Relaxed surfaces of Mn3Ni20P6 (Fm-3m)

Miller indices refer to the conventional cell with roughly a = 11.0 Å. A slab's termination, or an adsorbate's site, needn't be the most stable one. Unless it was free, the lattice is the bulk crystal's, which may come from another functional.

A (111) slab with O added as an adsorbate (6 Mn, 40 Ni, 1 O and 12 P atoms, net moment 27.1 μB), relaxed in RPBE with the first 29 atoms held:
59
Lattice="7.8903 0 0 -3.9451 6.8332 0 0 0 25.6524" pbc="T T F"
Ni -1.914 3.45 6.114
Ni 1.914 3.45 6.114
Ni 0 6.766 6.114
Ni 1.584 0.914 6.305
Ni 6.306 0.914 6.305
Ni 3.945 5.004 6.305
P 0 2.408 6.452
P -1.86 5.629 6.452
P 1.86 5.629 6.452
Mn 3.945 2.278 6.872
Ni 0 4.555 7.334
Mn 0 0 8.34
Ni -1.306 2.39 8.386
Ni 1.306 2.39 8.386
Ni -2.529 4.507 8.386
Ni 2.529 4.507 8.386
Ni -1.223 6.769 8.386
Ni 1.223 6.769 8.386
Ni 3.945 2.278 9.357
Mn 0 4.555 9.901
P 2.093 1.208 10.058
P 5.797 1.208 10.058
P 3.945 4.417 10.058
Ni 0 1.582 10.593
Ni -2.575 6.042 10.593
Ni 2.575 6.042 10.593
Ni 3.945 0.115 10.825
Ni 2.072 3.359 10.825
Ni 5.818 3.359 10.825
Ni 2.075 1.202 12.326
Ni 5.815 1.202 12.326
Ni 3.945 4.437 12.327
Ni -1.362 5.332 12.544
Ni 1.362 5.332 12.544
Ni 0 2.964 12.57
P 3.945 0.126 13.107
P 2.088 3.341 13.096
P 5.802 3.341 13.096
Mn 0 0.007 13.269
Ni 3.945 2.273 13.794
Ni 2.458 0.054 14.712
Ni 5.43 0.054 14.712
Ni 1.316 2.202 14.808
Ni 6.574 2.202 14.807
Mn -0.001 4.604 14.808
Ni 2.733 4.604 14.764
Ni 5.155 4.603 14.764
Ni -0.001 0.092 15.881
Mn 3.944 2.512 16.251
P -2.086 5.782 16.608
P 2.083 5.782 16.608
P -0.001 2.123 16.771
Ni -1.497 3.71 16.869
Ni 1.494 3.71 16.869
Ni -0.001 6.361 16.99
Ni 1.991 1.134 17.093
Ni 5.897 1.133 17.093
Ni 3.944 4.734 17.067
O 3.944 1.339 17.698

A (111) slab (6 Mn, 40 Ni and 12 P atoms, net moment 27.9 μB), relaxed in RPBE with the first 29 atoms held:
58
Lattice="7.8903 0 0 -3.9451 6.8332 0 0 0 25.6524" pbc="T T F"
Ni -1.914 3.45 6.114
Ni 1.914 3.45 6.114
Ni 0 6.766 6.114
Ni 1.584 0.914 6.305
Ni 6.306 0.914 6.305
Ni 3.945 5.004 6.305
P 0 2.408 6.452
P -1.86 5.629 6.452
P 1.86 5.629 6.452
Mn 3.945 2.278 6.872
Ni 0 4.555 7.334
Mn 0 0 8.34
Ni -1.306 2.39 8.386
Ni 1.306 2.39 8.386
Ni -2.529 4.507 8.386
Ni 2.529 4.507 8.386
Ni -1.223 6.769 8.386
Ni 1.223 6.769 8.386
Ni 3.945 2.278 9.357
Mn 0 4.555 9.901
P 2.093 1.208 10.058
P 5.797 1.208 10.058
P 3.945 4.417 10.058
Ni 0 1.582 10.593
Ni -2.575 6.042 10.593
Ni 2.575 6.042 10.593
Ni 3.945 0.115 10.825
Ni 2.072 3.359 10.825
Ni 5.818 3.359 10.825
Ni 2.073 1.202 12.326
Ni 5.816 1.202 12.326
Ni 3.945 4.442 12.325
Ni 0 2.979 12.554
Ni -1.372 5.352 12.555
Ni 1.371 5.352 12.555
P 3.945 0.143 13.091
P 2.091 3.354 13.093
P 5.798 3.354 13.093
Mn 0 0.003 13.241
Ni 3.945 2.282 13.79
Ni 2.53 0.063 14.763
Ni 5.358 0.063 14.764
Ni 1.302 2.172 14.76
Ni 6.588 2.172 14.759
Mn -0.001 4.564 14.801
Ni 2.724 4.636 14.759
Ni 5.164 4.635 14.758
Ni -0.001 0.017 15.81
Mn 3.944 2.299 16.27
P -0.001 2.161 16.7
P -2.086 5.775 16.695
P 2.083 5.775 16.695
Ni -1.588 3.653 16.833
Ni 1.585 3.653 16.833
Ni -0.001 6.401 16.853
Ni 1.914 1.12 17.031
Ni 5.974 1.12 17.031
Ni 3.944 4.644 17.028
